Relaxed structures: amorphous Fe63B27Cr5Ta5

A learned potential made each cell by melting and quenching, and DFT then relaxed it at 0 K.

A cell of the glass, with its volume free (27 B, 5 Cr, 63 Fe and 5 Ta atoms), relaxed in r2SCAN:
100
Lattice="10.131 0 0 0 10.131 0 0 0 10.131" pbc="T T T"
Fe 4.997 6.533 0.19
B 6.139 1.205 0.258
B 9.262 4.98 0.374
Fe 1.444 9.362 0.45
Fe 1.845 1.945 0.556
Fe 4.279 2.121 0.636
Fe 5.873 9.221 0.633
Fe 9.898 0.952 0.736
Fe 2.481 7.027 0.744
Fe 8.786 6.985 0.775
Fe 9.083 3.032 1.132
B 0.593 7.671 1.319
B 7.721 8.677 1.333
Fe 3.534 10.028 1.255
Cr 6.341 3.069 1.363
Ta 3.343 4.384 1.431
B 5.776 5.124 1.422
B 4.251 8.07 1.423
Fe 7.628 0.72 1.543
Fe 0.629 5.638 1.542
Fe 9.58 9.222 1.967
Fe 6.565 7.063 2.063
Fe 5.355 0.843 2.512
Fe 1.361 0.514 2.626
Fe 0.999 3.417 2.625
Ta 8.174 4.849 2.586
Fe 3.062 2.064 2.702
Fe 4.183 6.466 2.678
B 4.905 2.878 2.912
Fe 2.147 8.328 2.906
Fe 9.364 1.454 3.119
B 3.343 0.177 3.308
Ta 9.548 7.295 3.407
Fe 4.747 8.838 3.41
Fe 7.443 9.286 3.429
Fe 5.734 4.693 3.452
Fe 2.066 5.906 3.461
B 0.101 5.136 3.646
Ta 7.01 2.173 3.95
B 5.547 6.976 3.973
Fe 3.481 4.008 4.114
Fe 9.347 3.406 4.44
Fe 7.386 6.504 4.494
Fe 10.049 9.746 4.536
B 5.915 0.141 4.59
Fe 1.515 1.92 4.687
Fe 4.273 1.533 4.824
Fe 2.383 9.73 5.031
Fe 1.223 4.341 5.108
Fe 3.518 7.605 5.211
B 9.64 1.619 5.342
Fe 7.284 4.315 5.414
Fe 1.092 7.03 5.394
Fe 5.012 5.765 5.548
Fe 6.112 8.222 5.486
B 7.333 9.974 5.538
B 2.801 5.561 5.613
Fe 9.344 5.56 5.846
Fe 8.618 8.28 5.79
B 8.332 2.514 6.078
Fe 5.219 3.529 6.217
B 0.722 0.836 6.344
Fe 2.85 3.092 6.263
Fe 4.715 9.833 6.356
Fe 6.53 1.538 6.671
Fe 0.864 8.947 6.793
Fe 8.826 0.462 6.866
B 4.475 1.752 7.048
B 3.069 8.848 6.998
B 3.644 5.166 7.114
Fe 2.65 0.773 7.198
Cr 7.33 6.517 7.175
B 9.833 7.197 7.152
Cr 0.097 2.84 7.26
Fe 1.515 4.975 7.398
Fe 4.789 7.382 7.513
Fe 7.779 3.856 7.619
Fe 6.894 9.302 7.686
Fe 2.235 7.153 7.765
B 9.128 8.721 7.826
Fe 5.501 5.067 8.098
Cr 0.486 0.511 8.546
Fe 9.534 5.619 8.496
B 2.034 9.225 8.484
Ta 3.243 3.042 8.701
Fe 4.964 0.518 8.792
Fe 5.861 2.724 8.81
Fe 3.326 5.538 9.113
Fe 8.044 1.79 9.199
B 9.127 3.726 9.218
Fe 0.311 7.818 9.198
B 1.365 6.012 9.347
B 2.762 0.544 9.362
B 0.074 2.358 9.394
Fe 6.998 7.504 9.425
Fe 3.853 8.602 9.374
Fe 8.513 9.476 9.639
Fe 1.045 4.108 9.837
Cr 7.271 4.916 9.938
B 5.109 4.3 10.061

A cell of the glass, with its volume free (27 B, 5 Cr, 63 Fe and 5 Ta atoms), relaxed in r2SCAN:
100
Lattice="10.1148 0 0 0 10.1148 0 0 0 10.1148" pbc="T T T"
B 6.151 0.616 0.233
B 2.097 1.122 0.197
Ta 0.253 9.639 0.276
Fe 6.014 4.972 0.505
Fe 3.001 9.342 0.509
Ta 1.446 6.993 0.628
B 4.91 3.146 0.698
Fe 0.29 2.065 0.796
B 9.473 5.578 0.758
Fe 3.676 5.631 0.863
Fe 5.303 7.639 0.909
Fe 2.914 2.948 1.291
Fe 1.099 4.508 1.418
Ta 8.191 3.511 1.48
Fe 7.621 6.487 1.486
B 8.88 1.21 1.816
Fe 6.264 1.771 1.884
Cr 7.662 9.387 1.908
Fe 4.871 9.77 2.004
B 1.52 8.785 2.104
B 5.358 6.056 2.214
Cr 2.426 0.726 2.361
Fe 9.736 7.746 2.37
Fe 5.023 3.935 2.505
B 2.961 4.808 2.51
Fe 3.355 7.612 2.476
Fe 0.061 0.045 2.827
Fe 9.38 5.369 2.943
Ta 0.356 2.671 3.325
Fe 6.888 5.17 3.399
B 8.009 7.03 3.453
Fe 6.019 7.65 3.477
Fe 4.385 1.554 3.643
B 6.655 3.003 3.57
Fe 8.087 1.464 3.688
B 8.386 3.628 3.787
Fe 1.576 5.641 3.844
Fe 2.885 3.396 3.893
Fe 6.198 10.036 3.938
Fe 4.189 5.852 3.996
Fe 1.357 8.414 4.24
Fe 3.886 9 4.305
Fe 8.465 8.957 4.287
B 9.768 0.635 4.638
Fe 9.559 6.934 4.787
B 2.867 7.172 4.844
Fe 5.213 3.941 4.932
Ta 2.038 0.963 5.127
Fe 9.527 4.655 5.259
Fe 6.089 1.64 5.428
Fe 7.191 6.4 5.47
B 3.888 2.465 5.567
Cr 7.353 3.55 5.567
Fe 9.645 2.246 5.829
Fe 1.574 3.583 5.832
Fe 8.056 0.462 6.04
Fe 6.33 8.883 6.016
Fe 4.306 0.26 6.146
Fe 4.639 7.061 6.219
B 0.371 7.926 6.208
Fe 1.457 6.104 6.271
B 8.505 8.244 6.266
Fe 2.479 8.501 6.546
Fe 0.201 9.889 6.452
Fe 3.74 4.706 6.571
B 8.154 4.762 7.007
B 1.066 1.825 7.121
Fe 9.192 6.467 7.222
Fe 2.979 2.45 7.398
Fe 5.256 2.565 7.357
Fe 6.087 4.838 7.4
Fe 7.738 2.399 7.628
Cr 9.933 3.819 7.657
Fe 7.01 7.395 7.756
B 2.025 4.493 7.864
B 4.129 0.805 8
Fe 8.531 9.316 8.129
Fe 6.192 0.39 8.16
Fe 0.58 8.011 8.213
Cr 2.093 0.302 8.32
Fe 2.772 6.439 8.328
Fe 4.355 8.752 8.265
Fe 9.75 1.244 8.371
Fe 5.042 6.386 8.808
B 2.376 8.394 8.945
Fe 0.521 5.553 8.986
Fe 4.093 3.996 9.052
Fe 8.039 4.962 9.153
Fe 1.579 2.932 9.258
B 8.768 2.845 9.379
Fe 6.43 2.734 9.543
B 2.293 4.832 9.685
B 6.839 6.7 9.72
Fe 8.933 7.346 9.779
Fe 6.954 8.79 9.782
Fe 4.147 1.426 9.858
B 3.581 7.49 9.933
B 9.846 4.001 9.996
B 4.981 9.553 10.031
Fe 8.085 1.032 10.061

A cell of the glass, with its volume free (27 B, 5 Cr, 63 Fe and 5 Ta atoms), relaxed in r2SCAN:
100
Lattice="10.1253 0 0 0 10.1253 0 0 0 10.1253" pbc="T T T"
Fe 7.596 1.714 0.018
Fe 2.426 7.79 0.02
Fe 0.125 6.197 0.113
B 8.05 9.39 0.169
Fe 10.015 1.123 0.391
B 4.986 1.831 0.732
B 6.662 5.428 0.724
Fe 4.803 7.577 0.8
Ta 0.532 3.762 0.883
Cr 2.385 1.783 1.186
Fe 3.849 10.103 1.264
Fe 6.376 3.441 1.356
Fe 4.769 5.166 1.527
Fe 2.398 5.824 1.524
B 7.038 8.83 1.516
Fe 1.201 9.545 1.51
Fe 8.478 5.233 1.621
B 0.922 7.472 1.557
Fe 8.961 7.823 1.616
B 2.791 3.806 1.831
Fe 6.386 0.823 2.02
Cr 8.795 0.076 2.075
Fe 8.411 2.533 2.271
Fe 6.644 6.715 2.381
Fe 2.793 8.096 2.566
Fe 4.335 2.585 2.741
Fe 5.305 8.909 2.673
Fe 0.5 1.51 2.799
Fe 0.255 5.916 2.908
B 9.788 3.852 2.984
B 3.535 4.776 3.086
B 6.494 2.503 3.354
B 8.512 6.738 3.361
Fe 2.641 0.348 3.501
Fe 1.665 3.881 3.55
B 2.393 6.131 3.631
Fe 4.485 6.766 3.659
B 7.697 1.085 3.798
Ta 0.347 8.47 3.772
Fe 5.527 4.486 3.877
Fe 7.982 4.595 3.869
Ta 7.589 8.84 3.911
B 4.036 8.994 4.137
B 9.264 0.324 4.297
Fe 5.463 0.659 4.319
B 1.602 2.089 4.453
B 9.956 4.571 4.597
Fe 9.666 2.501 4.668
B 5.401 2.687 4.785
Fe 6.731 6.401 4.863
Fe 3.43 4.878 5.133
Fe 2.749 7.716 5.128
Fe 3.432 2.333 5.168
Fe 7.369 2.555 5.226
Fe 1.131 5.988 5.179
Fe 1.066 0.411 5.416
Fe 9.049 6.751 5.386
Fe 3.603 10.076 5.749
Cr 5.41 8.342 5.847
B 7.538 8.07 6.11
Fe 7.165 0.357 6.264
Ta 1.306 3.703 6.331
Cr 9.214 9.317 6.307
Fe 6.035 4.157 6.408
Fe 8.709 4.418 6.363
Fe 4.774 6.099 6.553
Fe 0.781 7.969 6.58
Fe 5.271 1.828 6.763
Fe 9.873 1.872 7.026
Fe 2.479 6.159 7.065
Fe 2.467 1.299 7.228
Fe 7.236 6.35 7.384
Fe 3.698 3.612 7.564
Cr 2.643 8.728 7.645
B 0.724 10.068 7.565
Fe 7.687 2.616 7.704
Fe 10.023 5.895 7.666
Fe 4.87 9.863 7.744
Fe 7.184 8.748 8.104
B 9.992 3.857 8.249
B 6.576 0.878 8.28
Fe 8.692 0.468 8.448
B 3.845 5.499 8.382
B 1.347 7 8.527
Fe 4.855 7.5 8.539
Fe 1.463 2.499 8.947
B 8.636 6.518 8.894
Fe 5.725 2.792 9.012
Fe 1.839 4.98 8.996
B 9.358 2.512 9.13
Fe 5.708 5.182 9.086
Fe 3.873 1.324 9.17
Ta 9.952 8.544 9.218
Fe 1.879 0.071 9.427
Fe 8.101 4.452 9.405
B 3.879 9.197 9.514
B 3.739 5.984 10.015
Fe 5.905 9.791 10.007
Fe 3.632 3.7 10.097
Fe 7.226 7.265 10.051

A cell of the glass, with its volume free (27 B, 5 Cr, 63 Fe and 5 Ta atoms), relaxed in r2SCAN:
100
Lattice="10.1456 0 0 0 10.1456 0 0 0 10.1456" pbc="T T T"
Fe 8.714 1.092 0.204
B 9.877 9.051 0.155
Fe 1.136 0.792 0.386
B 4.12 8.103 0.383
Cr 3.771 1.609 0.468
Fe 2.766 4.255 0.686
Fe 8.578 7.178 0.741
B 0.599 7.524 0.72
Fe 5.437 3.849 0.832
Fe 5.756 9.678 0.789
Fe 8.127 4.257 0.945
Fe 0.234 5.527 1.034
Fe 0.182 3.054 1.232
Fe 6.448 1.755 1.397
Cr 2.526 6.949 1.514
Fe 6.491 5.965 1.581
B 6.875 8.115 1.582
Fe 3.277 9.555 1.67
Fe 8.379 9.518 1.798
B 10.005 1.081 1.999
B 3.664 3.15 2.133
Fe 0.685 9.169 2.064
Fe 1.968 1.776 2.338
B 8.517 5.765 2.363
Fe 4.977 7.739 2.364
Fe 8.408 2.193 2.646
B 9.367 4.298 2.677
Cr 4.324 5.188 2.734
Fe 4.559 1.078 2.87
B 5.221 3.139 2.893
Fe 0.094 6.98 2.9
Ta 1.67 4.634 3.047
Fe 7.081 4.297 3.27
Fe 7.617 7.356 3.342
B 6.449 2.153 3.549
B 9.178 8.698 3.59
Fe 7.044 0.044 3.675
Fe 2.132 9.838 3.735
Fe 2.778 7.239 3.93
Fe 9.785 0.43 3.972
Fe 0.062 2.979 3.978
Fe 3.392 2.83 4.108
Fe 4.266 9.19 4.182
B 1.566 1.486 4.382
Fe 9.148 5.398 4.605
Fe 5.45 6.232 4.646
B 1.097 6.227 4.651
Fe 5.353 3.752 4.977
Fe 0.614 8.224 5.041
B 3.294 0.943 5.053
Fe 5.407 1.163 5.159
Fe 6.126 8.461 5.2
B 0.898 4.641 5.331
B 7.365 6.66 5.339
Ta 7.846 2.358 5.373
Fe 3.052 5.046 5.394
Fe 8.42 8.365 5.475
B 2.59 8.801 5.481
B 0.052 1.749 5.558
Fe 1.747 2.875 5.761
Fe 1.619 0.354 6.147
Fe 3.856 7.332 6.07
Fe 7.018 4.863 6.161
Fe 9.281 0.101 6.371
Fe 3.852 2.453 6.615
Fe 9.713 3.741 6.623
Fe 6.803 0.032 6.742
Fe 0.803 6.209 6.743
Fe 8.609 6.472 7.035
B 9.865 8.302 7.049
Ta 4.186 9.816 6.968
B 0.482 1.763 7.236
Fe 4.685 5.131 7.159
Fe 6.082 2.757 7.252
Fe 6.271 7.359 7.336
B 2.817 6.23 7.444
Fe 1.836 8.249 7.37
B 7.944 3.67 7.588
Fe 8.352 1.579 7.9
Ta 2.061 4.06 7.87
Fe 2.431 1.187 8.355
Fe 0.249 10.063 8.428
Fe 3.965 7.66 8.49
B 5.632 9.104 8.665
Cr 6.556 5.096 8.848
Ta 7.985 9.097 8.795
Fe 4.395 3.258 8.904
Fe 9.37 4.893 8.9
Fe 10.009 7.424 8.906
Fe 5.792 1.066 9.02
Fe 0.047 2.536 8.998
B 7.921 6.767 8.959
Fe 1.826 6.211 9.325
Fe 7.247 2.902 9.472
B 4.08 9.711 9.478
Cr 2.045 8.808 9.796
B 1.925 2.663 9.892
B 0.993 4.212 9.852
Fe 6.148 7.463 9.895
Fe 4.373 5.856 10.104
